Relaxed point defects in SrHfSe3 (Pnma)

Each is one defect in a periodic cell, named by the atoms that it adds and removes. Nearby atoms may have rearranged, and its site needn't be the most stable one. Unless it was free, the lattice is the bulk crystal's, which may come from another functional.

One Se vacancy (Hf12Se35Sr12, charge +2), loosely relaxed in r2SCAN:
59
Lattice="9.0265 3.9572 0 0 11.8716 0 0 -3.9572 14.5276" pbc="T T T"
Se 7.529 14.83 0.147
Se 7.503 6.921 0.162
Se 7.499 10.892 0.177
Hf 2.966 2.975 0.808
Hf 2.964 6.921 0.81
Hf 2.971 10.886 0.833
Se 4.641 4.942 1.541
Se 4.65 12.881 1.531
Se 4.643 8.883 1.551
Sr 8.491 4.945 2.448
Sr 8.49 8.904 2.575
Sr 8.51 12.862 2.583
Se 1.9 2.964 3.124
Se 1.91 6.915 3.136
Se 1.924 10.887 3.165
Se 6.445 2.976 4.12
Se 6.429 6.914 4.13
Se 6.446 10.877 4.141
Sr 4.033 0.986 4.629
Sr 3.966 4.94 4.681
Sr 3.973 8.905 4.684
Se 0.1 0.988 5.535
Se 0.19 4.934 5.736
Se 0.19 8.914 5.737
Hf 7.458 2.909 6.445
Hf 7.574 10.878 6.423
Hf 7.451 6.985 6.455
Se 3.076 2.892 7.135
Se 3.035 6.928 7.136
Se 3.084 10.956 7.183
Se 5.99 4.95 7.41
Se 6.027 0.983 7.47
Se 5.999 8.904 7.452
Hf 1.338 0.993 7.644
Hf 1.556 4.905 8.116
Hf 1.547 8.918 8.122
Se 8.915 3.066 8.835
Se 8.936 6.827 8.833
Se 8.904 10.87 8.829
Sr 5.373 3.049 9.852
Sr 4.955 6.924 9.86
Sr 5.328 10.814 9.853
Se 2.629 4.81 10.427
Se 2.602 9.03 10.436
Se 7.131 0.968 11.4
Se 7.128 4.989 11.429
Se 7.117 8.878 11.396
Sr 0.615 6.91 11.941
Sr 0.355 -1.047 12.109
Sr 0.378 3.03 12.112
Se 4.303 -0.958 12.913
Se 4.323 2.935 12.92
Se 4.312 6.927 12.971
Hf 5.984 0.968 13.725
Hf 5.967 4.948 13.735
Hf 5.993 8.921 13.716
Se 1.458 0.99 14.299
Se 1.449 -2.977 14.361
Se 1.443 4.954 14.385

One Sr vacancy (Hf12Se36Sr11, charge -2), relaxed in r2SCAN:
59
Lattice="9.0265 3.9572 0 0 11.8716 0 0 -3.9572 14.5276" pbc="T T T"
Se 7.571 10.875 0.109
Se 7.577 14.847 0.108
Se 7.578 6.918 0.162
Hf 3.008 2.952 0.816
Hf 2.986 6.953 0.832
Hf 2.989 10.87 0.836
Se 4.688 4.927 1.506
Se 4.708 8.907 1.513
Se 4.696 12.873 1.529
Sr 8.531 4.752 2.582
Sr 8.532 9.101 2.578
Se 1.879 2.97 3.116
Se 2.033 6.932 3.175
Se 2.024 10.866 3.171
Se 6.462 6.921 4.111
Se 6.332 2.975 4.183
Se 6.34 10.873 4.185
Sr 3.984 0.985 4.653
Sr 3.993 4.95 4.655
Sr 3.991 8.9 4.664
Se 0.131 0.972 5.719
Se 0.122 4.963 5.715
Se 0.114 8.906 5.704
Hf 7.468 2.949 6.429
Hf 7.467 10.913 6.428
Hf 7.464 6.928 6.454
Se 3.021 2.966 7.07
Se 3.024 6.931 7.08
Se 3.026 10.874 7.084
Se 5.961 0.991 7.494
Se 5.965 4.965 7.473
Se 5.968 8.886 7.47
Hf 1.477 8.899 8.046
Hf 1.516 0.973 8.064
Hf 1.514 4.951 8.061
Se 8.859 2.978 8.818
Se 8.888 6.924 8.806
Se 8.862 10.872 8.817
Sr 5.041 2.972 9.859
Sr 5.026 6.928 9.869
Sr 5.024 10.874 9.859
Se 2.588 0.997 10.394
Se 2.594 4.941 10.385
Se 2.569 8.903 10.392
Se 7.119 0.992 11.344
Se 7.126 4.941 11.347
Se 7.109 8.906 11.372
Sr 0.531 -0.996 11.962
Sr 0.516 2.972 11.97
Sr 0.525 6.918 11.961
Se 4.354 -0.989 12.963
Se 4.372 2.962 12.971
Se 4.384 6.933 12.978
Hf 6.069 0.98 13.693
Hf 6.064 4.952 13.69
Hf 6.086 8.905 13.746
Se 1.519 4.952 14.321
Se 1.472 -2.983 14.352
Se 1.485 1.003 14.357

One Sr vacancy (Hf12Se36Sr11, charge -1, atomic moments summing to 0.7 μB), relaxed in r2SCAN:
59
Lattice="9.0265 3.9572 0 0 11.8716 0 0 -3.9572 14.5276" pbc="T T T"
Se 7.575 10.87 0.132
Se 7.578 14.841 0.129
Se 7.568 6.912 0.174
Hf 3.011 2.96 0.82
Hf 3.005 6.942 0.837
Hf 3.011 10.871 0.845
Se 4.699 4.925 1.517
Se 4.721 8.897 1.52
Se 4.697 12.875 1.529
Sr 8.513 4.747 2.624
Sr 8.516 9.101 2.621
Se 1.89 2.968 3.11
Se 2.036 6.933 3.162
Se 2.028 10.864 3.161
Se 6.464 6.92 4.103
Se 6.331 2.97 4.178
Se 6.339 10.881 4.176
Sr 3.995 0.985 4.679
Sr 4.007 4.953 4.679
Sr 4.005 8.899 4.689
Se 0.132 0.97 5.724
Se 0.131 4.961 5.719
Se 0.12 8.904 5.697
Hf 7.467 2.944 6.424
Hf 7.466 6.932 6.448
Hf 7.468 10.914 6.421
Se 3.024 2.968 7.079
Se 3.02 6.927 7.092
Se 3.017 10.876 7.098
Se 5.958 0.988 7.486
Se 5.97 4.968 7.465
Se 5.969 8.889 7.465
Hf 1.466 8.896 8.045
Hf 1.511 0.982 8.068
Hf 1.507 4.947 8.065
Se 8.855 2.983 8.813
Se 8.866 6.928 8.806
Se 8.85 10.87 8.814
Sr 5.025 2.973 9.834
Sr 5.011 6.931 9.847
Sr 5.01 10.872 9.84
Se 2.585 0.995 10.403
Se 2.589 4.944 10.394
Se 2.564 8.903 10.397
Se 7.1 0.995 11.355
Se 7.111 4.938 11.351
Se 7.101 8.906 11.375
Sr 0.537 -0.995 11.925
Sr 0.517 2.97 11.93
Sr 0.527 6.924 11.923
Se 4.365 -0.996 12.967
Se 4.381 2.972 12.975
Se 4.381 6.936 12.98
Hf 6.062 0.973 13.694
Hf 6.071 4.958 13.69
Hf 6.087 8.904 13.741
Se 1.494 -2.976 14.336
Se 1.491 1.008 14.339
Se 1.53 4.956 14.293

One Hf vacancy (Hf11Se36Sr12, charge -4), relaxed in r2SCAN:
59
Lattice="9.0265 3.9572 0 0 11.8716 0 0 -3.9572 14.5276" pbc="T T T"
Se 7.555 10.882 0.249
Se 7.554 6.92 0.259
Se 7.554 14.835 0.251
Hf 2.95 2.966 0.792
Hf 2.956 6.927 0.785
Hf 2.941 10.89 0.784
Se 4.617 8.913 1.537
Se 4.626 4.942 1.552
Se 4.606 12.85 1.567
Sr 8.462 8.905 2.645
Sr 8.377 4.938 2.748
Sr 8.408 12.86 2.656
Se 1.863 2.963 3.099
Se 1.889 6.937 3.105
Se 1.847 10.867 3.08
Se 6.385 10.889 4.13
Se 6.378 2.924 4.192
Se 6.433 6.951 4.17
Sr 4.056 4.967 4.759
Sr 4.015 8.891 4.752
Sr 3.823 0.996 4.906
Se 0.193 0.966 5.706
Se 0.145 4.979 5.677
Se 0.122 8.87 5.68
Hf 7.639 3.021 6.54
Hf 7.679 6.866 6.535
Hf 7.454 10.875 6.516
Se 3.083 3.131 6.992
Se 3.045 10.735 6.989
Se 3.042 6.926 7.056
Se 5.93 0.965 7.42
Se 5.993 8.888 7.421
Se 6.057 4.962 7.473
Hf 1.559 4.86 8.007
Hf 1.541 8.989 8.002
Se 8.817 2.825 8.816
Se 8.853 7.043 8.816
Se 8.894 10.875 8.759
Sr 4.877 2.906 9.743
Sr 4.831 10.93 9.747
Sr 5.128 6.935 9.777
Se 2.645 5.003 10.383
Se 2.633 8.838 10.382
Se 2.653 0.996 10.484
Se 7.121 0.984 11.434
Se 7.137 4.929 11.413
Se 7.108 8.922 11.438
Sr 0.691 -0.942 11.734
Sr 0.68 2.919 11.742
Sr 0.512 6.925 11.836
Se 4.395 -0.996 13.018
Se 4.407 2.979 13.01
Se 4.402 6.917 12.989
Hf 6.072 0.988 13.738
Hf 6.082 4.938 13.732
Hf 6.045 8.895 13.749
Se 1.466 -2.963 14.259
Se 1.45 0.994 14.327
Se 1.462 4.939 14.268

One Hf vacancy (Hf11Se36Sr12, charge -3, atomic moments summing to 0.7 μB), relaxed in r2SCAN:
59
Lattice="9.0265 3.9572 0 0 11.8716 0 0 -3.9572 14.5276" pbc="T T T"
Se 7.548 6.919 0.238
Se 7.554 10.881 0.234
Se 7.546 14.838 0.232
Hf 2.946 2.969 0.797
Hf 2.952 6.923 0.783
Hf 2.945 10.892 0.788
Se 4.629 4.942 1.549
Se 4.622 8.906 1.53
Se 4.608 12.857 1.566
Sr 8.463 8.901 2.628
Sr 8.42 12.861 2.636
Sr 8.386 4.936 2.739
Se 1.863 2.962 3.105
Se 1.882 6.927 3.102
Se 1.854 10.869 3.091
Se 6.381 10.889 4.147
Se 6.385 2.92 4.19
Se 6.418 6.945 4.166
Sr 4.03 4.947 4.735
Sr 3.988 8.875 4.702
Sr 3.823 0.988 4.883
Se 0.207 0.972 5.722
Se 0.132 4.976 5.681
Se 0.137 8.874 5.682
Hf 7.632 3.016 6.524
Hf 7.657 6.857 6.505
Hf 7.473 10.899 6.505
Se 3.071 3.102 7.002
Se 3.058 6.913 7.041
Se 3.113 10.703 7.005
Se 5.965 0.996 7.457
Se 6.047 4.951 7.47
Se 6.007 8.9 7.469
Hf 1.578 4.873 8.005
Hf 1.555 8.954 8.028
Se 8.913 2.872 8.791
Se 8.848 7.043 8.811
Se 8.907 10.879 8.767
Sr 4.893 2.934 9.774
Sr 5.13 6.93 9.809
Sr 4.877 10.926 9.794
Se 2.634 4.997 10.388
Se 2.638 8.845 10.395
Se 2.6 1.01 10.455
Se 7.105 0.993 11.413
Se 7.13 4.928 11.4
Se 7.102 8.928 11.432
Sr 0.652 -0.959 11.766
Sr 0.632 2.941 11.778
Sr 0.509 6.928 11.863
Se 4.379 -0.991 13.002
Se 4.392 2.977 12.992
Se 4.388 6.917 12.984
Hf 6.062 0.99 13.728
Hf 6.074 4.94 13.722
Hf 6.036 8.893 13.746
Se 1.462 -2.964 14.273
Se 1.445 0.991 14.322
Se 1.457 4.944 14.281

One interstitial Se atom (Hf12Se37Sr12, charge -2), loosely relaxed in r2SCAN:
61
Lattice="9.0265 3.9572 0 0 11.8716 0 0 -3.9572 14.5276" pbc="T T T"
Se 7.553 6.939 0.262
Se 7.558 14.87 0.259
Hf 2.733 3.017 0.693
Hf 2.734 6.861 0.661
Hf 3.393 10.895 0.959
Se 6.017 10.912 1.423
Se 4.492 4.966 1.503
Se 4.495 8.497 1.568
Se 4.502 13.307 1.584
Sr 8.513 4.945 2.549
Sr 8.586 12.882 2.459
Sr 8.273 8.932 2.677
Se 1.721 3.048 3.088
Se 1.717 6.85 3.059
Se 1.961 10.898 3.147
Se 6.395 2.958 4.16
Se 6.351 6.886 4.178
Se 6.238 10.851 4.475
Sr 3.893 4.931 4.573
Sr 3.843 8.862 4.638
Sr 3.898 1.01 4.652
Se 0.11 0.978 5.708
Se 0.088 4.958 5.748
Se 0.111 8.882 5.74
Hf 7.464 2.964 6.478
Hf 7.442 6.924 6.488
Hf 7.508 10.894 6.628
Se 3.053 2.971 6.997
Se 3.033 6.918 6.997
Se 3.064 10.856 7.032
Se 5.98 4.941 7.503
Se 5.999 1.021 7.593
Se 5.997 8.855 7.59
Hf 1.576 0.964 8.021
Hf 1.579 4.944 8.032
Hf 1.572 8.898 8.087
Se 8.922 2.974 8.802
Se 8.934 6.908 8.76
Se 8.95 10.866 8.896
Sr 5.145 2.982 9.957
Sr 5.225 6.928 9.997
Sr 5.118 10.86 9.967
Se 2.684 0.961 10.311
Se 2.704 4.991 10.32
Se 2.633 8.889 10.393
Se 7.122 4.927 11.428
Se 7.121 8.955 11.438
Se 7.122 0.972 11.458
Sr 0.734 2.995 11.652
Sr 0.432 -1.028 11.913
Sr 0.494 6.905 12.075
Se 4.415 -1.02 13.005
Se 4.406 3.034 12.997
Se 4.36 6.957 12.995
Hf 5.926 1.007 13.766
Se 1.469 0.959 14.004
Hf 6.136 5.117 13.951
Hf 6.119 8.804 13.958
Se 8.092 6.982 14.051
Se 1.471 -3.013 14.343
Se 1.591 5.088 14.351

One interstitial Sr atom (Hf12Se36Sr13, charge +2), loosely relaxed in r2SCAN:
61
Lattice="9.0265 3.9572 0 0 11.8716 0 0 -3.9572 14.5276" pbc="T T T"
Se 7.71 6.934 0.225
Se 7.637 10.945 0.317
Se 7.689 14.841 0.308
Hf 3.252 10.992 0.643
Hf 2.94 3.045 0.718
Hf 3.309 6.821 0.692
Se 4.784 4.897 1.533
Sr 0.508 8.9 1.469
Se 4.784 8.921 1.508
Se 4.668 12.979 1.52
Sr 8.41 4.981 2.7
Sr 8.335 8.91 2.704
Se 1.933 6.87 2.941
Se 1.941 10.944 2.936
Se 1.816 3.014 3.029
Sr 7.131 12.874 3.108
Se 6.311 6.935 4.182
Se 6.045 3.197 4.413
Se 6.022 10.693 4.412
Sr 3.662 8.864 4.649
Sr 3.603 1.026 4.741
Sr 3.698 5.015 4.701
Se 9.021 12.88 5.615
Se 0.102 0.987 5.73
Se 0.091 4.995 5.711
Hf 7.423 6.953 6.47
Hf 7.44 3.006 6.587
Hf 7.422 10.878 6.588
Se 2.979 6.97 7.043
Se 3.009 2.993 7.076
Se 2.984 10.885 7.056
Se 5.958 5.012 7.539
Se 5.955 1.007 7.556
Se 5.965 8.891 7.566
Hf 1.52 1.019 8.093
Hf 1.511 4.952 8.067
Hf 1.519 8.927 8.066
Se 8.866 2.99 8.835
Se 8.88 6.948 8.806
Se 8.874 10.909 8.824
Sr 5.098 3.002 9.827
Sr 5.128 6.954 9.846
Sr 5.089 10.903 9.874
Se 2.706 4.989 10.313
Se 2.658 8.937 10.349
Se 2.675 1.007 10.373
Se 7.265 0.988 11.399
Se 7.268 4.99 11.413
Se 7.293 8.958 11.408
Sr 0.673 2.987 11.812
Sr 0.689 6.979 11.829
Sr 0.638 -0.962 11.885
Se 4.615 2.946 12.926
Se 4.622 6.997 12.926
Se 4.523 -0.955 12.977
Hf 6.236 0.989 13.687
Hf 6.252 4.927 13.719
Hf 6.189 8.98 13.655
Se 2.056 4.98 13.787
Se 1.624 -2.946 14.204
Se 1.612 1.064 14.195

One interstitial Sr atom (Hf12Se36Sr13, charge +1, atomic moments summing to 0.6 μB), loosely relaxed in r2SCAN:
61
Lattice="9.0265 3.9572 0 0 11.8716 0 0 -3.9572 14.5276" pbc="T T T"
Se 7.706 6.94 0.231
Se 7.614 10.934 0.323
Se 7.679 14.843 0.33
Hf 3.238 11.04 0.627
Hf 2.959 3.05 0.708
Hf 3.282 6.775 0.667
Sr 0.512 8.889 1.406
Se 4.797 4.892 1.549
Se 4.756 8.915 1.497
Se 4.682 12.986 1.545
Sr 8.405 4.985 2.672
Sr 8.328 8.905 2.677
Se 1.91 6.871 2.941
Se 1.91 10.935 2.934
Se 1.798 3.018 3.021
Sr 7.167 12.88 3.105
Se 6.305 6.936 4.195
Se 6.045 3.184 4.428
Se 6.024 10.711 4.417
Sr 3.661 8.868 4.605
Sr 3.585 1.026 4.697
Sr 3.686 5.008 4.665
Se 9.019 12.882 5.634
Se 0.091 0.987 5.73
Se 0.08 4.997 5.715
Hf 7.42 6.955 6.476
Hf 7.439 3.007 6.598
Hf 7.419 10.883 6.593
Se 2.982 6.972 7.019
Se 2.988 10.887 7.036
Se 3.014 2.99 7.055
Se 5.963 1.007 7.581
Se 5.969 5.013 7.562
Se 5.976 8.894 7.586
Hf 1.53 1.019 8.083
Hf 1.525 4.951 8.056
Hf 1.531 8.93 8.059
Se 8.877 2.994 8.84
Se 8.891 6.95 8.803
Se 8.888 10.906 8.82
Sr 5.126 3 9.857
Sr 5.157 6.958 9.88
Sr 5.115 10.906 9.908
Se 2.724 4.989 10.291
Se 2.67 8.937 10.335
Se 2.683 1.005 10.356
Se 7.282 0.988 11.416
Se 7.265 4.984 11.431
Se 7.307 8.96 11.423
Sr 0.676 2.987 11.83
Sr 0.702 6.981 11.844
Sr 0.643 -0.961 11.925
Se 4.594 2.918 12.912
Se 4.614 7.017 12.929
Se 4.506 -0.952 12.972
Hf 6.229 0.988 13.715
Hf 6.213 4.904 13.743
Hf 6.192 8.995 13.683
Se 2.089 4.983 13.759
Se 1.597 -2.95 14.202
Se 1.58 1.061 14.186

One interstitial Hf atom (Hf13Se36Sr12, charge +4), relaxed in r2SCAN:
61
Lattice="9.0265 3.9572 0 0 11.8716 0 0 -3.9572 14.5276" pbc="T T T"
Se 7.505 6.906 0.185
Se 7.683 10.893 0.219
Se 7.533 14.862 0.172
Hf 2.616 10.926 0.683
Hf 2.867 3.106 0.76
Hf 2.872 6.779 0.762
Se 4.614 4.945 1.491
Se 4.543 13.025 1.549
Se 4.541 8.739 1.556
Hf 5.723 10.88 1.72
Sr 8.396 4.955 2.646
Sr 8.687 8.809 2.663
Sr 8.709 12.95 2.66
Se 1.942 2.921 3.11
Se 1.937 6.913 3.116
Se 1.973 10.939 3.128
Se 6.434 2.92 4.068
Se 6.423 6.975 4.078
Se 6.482 10.878 4.068
Sr 4.048 4.947 4.701
Sr 3.923 1.042 4.812
Sr 3.898 8.853 4.806
Se 0.182 0.991 5.678
Se 0.185 4.965 5.701
Se 0.19 8.883 5.709
Hf 7.511 2.974 6.392
Hf 7.511 6.925 6.397
Hf 7.64 10.881 6.632
Se 3.044 2.974 7.095
Se 3.047 6.921 7.113
Se 3.037 10.885 7.096
Se 5.992 0.962 7.348
Se 6.001 4.947 7.377
Se 5.999 8.93 7.371
Hf 1.474 0.989 8.071
Hf 1.566 4.915 8.068
Hf 1.555 8.935 8.09
Se 8.84 2.961 8.773
Se 8.852 6.939 8.774
Se 8.877 10.882 8.85
Sr 5.019 2.965 9.737
Sr 5.014 6.929 9.739
Sr 4.992 10.884 9.761
Se 2.602 0.975 10.373
Se 2.62 4.992 10.404
Se 2.599 8.88 10.421
Se 7.063 0.993 11.328
Se 7.117 4.997 11.342
Se 7.12 8.866 11.339
Sr 0.658 2.977 11.741
Sr 0.503 -0.996 11.791
Sr 0.486 6.94 11.865
Se 4.299 -0.957 12.942
Se 4.287 2.935 12.931
Se 4.459 6.93 13.245
Hf 6.019 4.732 13.546
Hf 6.057 0.985 13.645
Hf 6.033 9.114 13.553
Se 1.395 -2.889 14.264
Se 1.345 0.985 14.254
Se 1.421 4.914 14.282

One interstitial Hf atom (Hf13Se36Sr12, charge +3, atomic moments summing to 0.7 μB), loosely relaxed in r2SCAN:
61
Lattice="9.0265 3.9572 0 0 11.8716 0 0 -3.9572 14.5276" pbc="T T T"
Se 7.539 6.879 0.167
Se 7.624 10.89 0.23
Se 7.564 14.885 0.164
Hf 2.843 3.06 0.741
Hf 2.86 6.828 0.743
Hf 2.696 10.925 0.713
Se 4.593 4.942 1.457
Se 4.628 8.615 1.567
Se 4.613 13.146 1.558
Hf 5.593 10.883 1.706
Sr 8.434 4.958 2.633
Sr 8.631 8.828 2.633
Sr 8.689 12.939 2.619
Se 1.915 2.938 3.105
Se 1.917 6.909 3.109
Se 2.023 10.919 3.148
Se 6.447 2.939 4.08
Se 6.428 6.949 4.095
Se 6.409 10.885 4.081
Sr 4.038 4.944 4.662
Sr 3.92 1.051 4.794
Sr 3.901 8.848 4.788
Se 0.175 0.99 5.687
Se 0.169 4.972 5.704
Se 0.18 8.877 5.709
Hf 7.513 2.975 6.403
Hf 7.509 6.926 6.408
Hf 7.612 10.883 6.609
Se 3.042 2.977 7.091
Se 3.042 6.918 7.097
Se 3.039 10.887 7.091
Se 5.988 0.97 7.365
Se 6 4.947 7.389
Se 5.998 8.925 7.394
Hf 1.484 0.986 8.072
Hf 1.561 4.921 8.067
Hf 1.558 8.932 8.084
Se 8.851 2.958 8.777
Se 8.863 6.937 8.773
Se 8.871 10.888 8.836
Sr 5.026 2.962 9.757
Sr 5.018 6.927 9.767
Sr 4.999 10.89 9.779
Se 2.598 0.978 10.372
Se 2.618 4.989 10.394
Se 2.604 8.882 10.408
Se 7.068 0.985 11.321
Se 7.12 4.991 11.347
Se 7.124 8.876 11.349
Sr 0.498 -1.004 11.819
Sr 0.639 2.981 11.77
Sr 0.502 6.946 11.91
Se 4.309 -0.967 12.92
Se 4.302 2.945 12.906
Se 4.473 6.925 13.24
Hf 6.038 4.73 13.58
Hf 6.048 9.111 13.588
Hf 6.038 0.985 13.654
Se 1.352 0.998 14.236
Se 1.405 -2.886 14.253
Se 1.418 4.898 14.279

Se in place of one Sr atom (Hf12Se37Sr11, charge +2), relaxed in r2SCAN:
60
Lattice="9.0265 3.9572 0 0 11.8716 0 0 -3.9572 14.5276" pbc="T T T"
Se 7.496 10.868 0.132
Se 7.493 6.921 0.155
Se 7.46 14.854 0.198
Hf 3.022 6.952 0.544
Hf 3.026 10.848 0.549
Hf 2.891 2.954 0.827
Se 4.597 8.901 1.523
Se 4.542 4.997 1.577
Se 4.538 12.798 1.585
Sr 8.355 4.899 2.543
Sr 8.335 8.978 2.534
Se 1.913 6.95 3.127
Se 1.928 10.862 3.134
Se 1.856 2.975 3.166
Se 0.559 8.915 3.329
Se 6.422 2.951 4.103
Se 6.432 6.912 4.11
Se 6.42 10.93 4.115
Sr 4.113 1.04 4.791
Sr 4.092 4.901 4.76
Sr 4.22 8.911 4.786
Se 0.164 0.989 5.686
Se 0.162 4.961 5.686
Se 0.12 8.918 5.742
Hf 7.399 3.097 6.42
Hf 7.572 6.933 6.411
Hf 7.409 10.782 6.428
Se 3.047 2.968 7.101
Se 3.078 6.922 7.055
Se 3.1 10.893 7.08
Se 6.035 1 7.41
Se 5.985 4.997 7.455
Se 6.003 8.87 7.469
Hf 1.529 0.978 8.083
Hf 1.528 4.951 8.086
Hf 1.709 8.904 8.147
Se 8.91 2.888 8.694
Se 8.911 10.963 8.709
Se 8.874 6.928 8.784
Sr 4.976 2.964 9.796
Sr 5.068 6.918 9.843
Sr 5.054 10.904 9.895
Se 2.549 0.972 10.409
Se 2.551 4.974 10.408
Se 2.634 8.905 10.461
Se 7.065 4.917 11.338
Se 7.043 1.012 11.379
Se 7.046 8.914 11.405
Sr 0.468 -0.994 11.938
Sr 0.43 2.966 11.919
Sr 0.401 6.929 11.919
Se 4.32 2.971 12.874
Se 4.339 6.93 12.892
Se 4.295 -1.001 13.011
Hf 5.979 0.944 13.711
Hf 6.059 4.953 13.692
Hf 6.024 8.928 13.784
Se 1.39 -2.994 14.348
Se 1.408 1.005 14.345
Se 1.391 4.949 14.356

Se in place of one Sr atom (Hf12Se37Sr11, charge -2), relaxed in r2SCAN:
60
Lattice="9.0265 3.9572 0 0 11.8716 0 0 -3.9572 14.5276" pbc="T T T"
Se 7.521 10.837 0.104
Se 7.521 14.778 0.071
Se 7.51 6.932 0.152
Hf 2.968 2.901 0.815
Hf 2.965 6.913 0.772
Hf 2.78 10.783 0.883
Se 4.673 4.891 1.504
Se 4.623 8.882 1.503
Se 4.585 12.794 1.526
Se 0.542 10.253 2.268
Sr 8.256 4.988 2.536
Sr 8.581 9.148 2.569
Se 1.844 2.938 3.119
Se 2.051 6.942 3.151
Se 2.427 10.887 3.513
Se 6.442 6.932 4.138
Se 6.314 3.03 4.204
Se 6.347 10.873 4.192
Sr 3.911 4.942 4.628
Sr 4.144 1.077 4.821
Sr 4.139 8.788 4.811
Se 0.132 0.962 5.711
Se 0.137 4.942 5.716
Se 0.123 8.901 5.715
Hf 7.482 2.953 6.433
Hf 7.493 10.895 6.429
Hf 7.472 6.903 6.481
Se 3.025 2.961 7.094
Se 3.02 6.911 7.115
Se 3.049 10.858 7.149
Se 5.982 0.98 7.505
Se 5.971 4.96 7.483
Se 5.989 8.872 7.497
Hf 1.512 0.956 8.069
Hf 1.503 4.935 8.076
Hf 1.472 8.891 8.066
Se 8.847 2.974 8.82
Se 8.873 6.904 8.807
Se 8.854 10.852 8.823
Sr 5.018 2.948 9.848
Sr 4.975 6.904 9.899
Sr 4.995 10.849 9.877
Se 2.563 0.973 10.405
Se 2.582 4.905 10.379
Se 2.539 8.882 10.415
Se 7.108 0.956 11.349
Se 7.045 4.909 11.339
Se 7.036 8.863 11.363
Sr 0.425 2.902 11.929
Sr 0.491 6.869 11.944
Sr 0.489 -1.022 11.97
Se 4.376 2.894 12.939
Se 4.319 -1.024 12.962
Se 4.261 6.907 13.017
Hf 6.024 0.937 13.68
Hf 5.984 4.944 13.696
Hf 6.006 8.838 13.748
Se 1.558 4.784 14.056
Se 1.422 -2.974 14.32
Se 1.442 0.959 14.351

Se in place of one Sr atom (Hf12Se37Sr11, charge -4), loosely relaxed in r2SCAN:
60
Lattice="9.0265 3.9572 0 0 11.8716 0 0 -3.9572 14.5276" pbc="T T T"
Se 7.577 6.931 0.063
Hf 3.057 2.96 0.848
Hf 3.068 6.96 0.79
Hf 3.075 10.87 0.765
Se 4.778 4.961 1.504
Se 4.804 8.889 1.483
Se 4.641 12.872 1.639
Se 7.951 12.848 1.973
Sr 8.453 4.134 2.61
Sr 8.442 9.646 2.574
Se 1.889 3.006 3.131
Se 2.111 6.964 3.146
Se 2.128 10.815 3.162
Se 6.367 6.925 4.184
Se 6.151 2.985 4.368
Se 6.173 10.876 4.357
Sr 3.9 4.968 4.633
Sr 3.831 1.001 4.67
Sr 3.959 8.875 4.7
Se 0.047 0.963 5.732
Se 0.044 4.979 5.727
Se 0.023 8.915 5.731
Hf 7.394 2.952 6.527
Hf 7.377 6.935 6.472
Hf 7.397 10.919 6.517
Se 2.965 6.934 7.045
Se 2.972 2.975 7.067
Se 2.972 10.874 7.068
Se 5.91 5 7.546
Se 5.899 0.979 7.586
Se 5.937 8.88 7.601
Hf 1.477 4.96 8.049
Hf 1.465 8.901 8.046
Hf 1.479 0.969 8.062
Se 8.861 2.97 8.843
Se 8.866 6.936 8.81
Se 8.847 10.876 8.847
Sr 4.969 2.975 9.832
Sr 5.137 6.973 10.037
Sr 5.139 10.836 10.043
Se 2.582 0.934 10.377
Se 2.615 5.001 10.352
Se 2.586 8.922 10.378
Se 7.069 1.058 11.227
Se 7.074 4.876 11.202
Se 7.259 8.906 11.586
Sr 0.604 2.967 11.888
Sr 0.574 6.95 11.906
Sr 0.475 -0.999 12.021
Se 4.296 2.967 12.878
Se 4.517 -1.086 13.089
Se 4.569 7.062 13.09
Hf 6.025 1.031 13.602
Hf 6.065 4.879 13.587
Se 1.631 4.963 14.234
Se 1.579 -2.952 14.316
Se 1.596 0.975 14.337
Se 7.798 6.576 14.31
Hf 6.541 8.908 14.302
Se 7.777 11.239 14.341

Se in place of one Sr atom (Hf12Se37Sr11, charge +1, atomic moments summing to 0.7 μB), relaxed in r2SCAN:
60
Lattice="9.0265 3.9572 0 0 11.8716 0 0 -3.9572 14.5276" pbc="T T T"
Se 7.536 10.87 0.118
Se 7.518 14.852 0.142
Se 7.53 6.924 0.15
Hf 3.05 6.93 0.569
Hf 3.053 10.866 0.575
Hf 2.943 2.952 0.795
Se 4.619 4.955 1.535
Se 4.629 8.902 1.516
Se 4.609 12.841 1.546
Sr 8.349 4.861 2.543
Sr 8.342 9.012 2.542
Se 1.863 2.974 3.126
Se 2.02 6.739 3.085
Se 2.023 11.071 3.098
Se 0.899 8.92 3.526
Se 6.377 2.957 4.136
Se 6.413 6.918 4.102
Se 6.364 10.913 4.141
Sr 4.126 8.903 4.735
Sr 4.08 1.033 4.783
Sr 4.063 4.91 4.757
Se 0.112 0.986 5.7
Se 0.112 4.965 5.695
Se 0.027 8.913 5.857
Hf 7.362 3.09 6.443
Hf 7.516 6.939 6.412
Hf 7.359 10.783 6.444
Se 3.001 6.934 7.047
Se 3.006 2.972 7.088
Se 3.024 10.876 7.066
Se 5.972 0.995 7.443
Se 5.934 5.011 7.462
Se 5.937 8.856 7.466
Hf 1.497 0.978 8.085
Hf 1.489 4.953 8.087
Hf 1.612 8.905 8.148
Se 8.857 2.938 8.753
Se 8.843 6.926 8.785
Se 8.855 10.921 8.758
Sr 4.975 2.965 9.802
Sr 5.029 6.927 9.849
Sr 5.032 10.895 9.884
Se 2.554 0.982 10.4
Se 2.552 4.964 10.4
Se 2.597 8.906 10.461
Se 7.068 4.931 11.333
Se 7.06 1.008 11.356
Se 7.058 8.908 11.38
Sr 0.475 -0.989 11.931
Sr 0.446 2.968 11.923
Sr 0.423 6.924 11.923
Se 4.356 2.973 12.877
Se 4.367 6.928 12.894
Se 4.337 -1 12.976
Hf 6.014 0.947 13.69
Hf 6.079 4.955 13.687
Hf 6.056 8.921 13.763
Se 1.433 -2.983 14.317
Se 1.449 0.998 14.311
Se 1.458 4.946 14.343
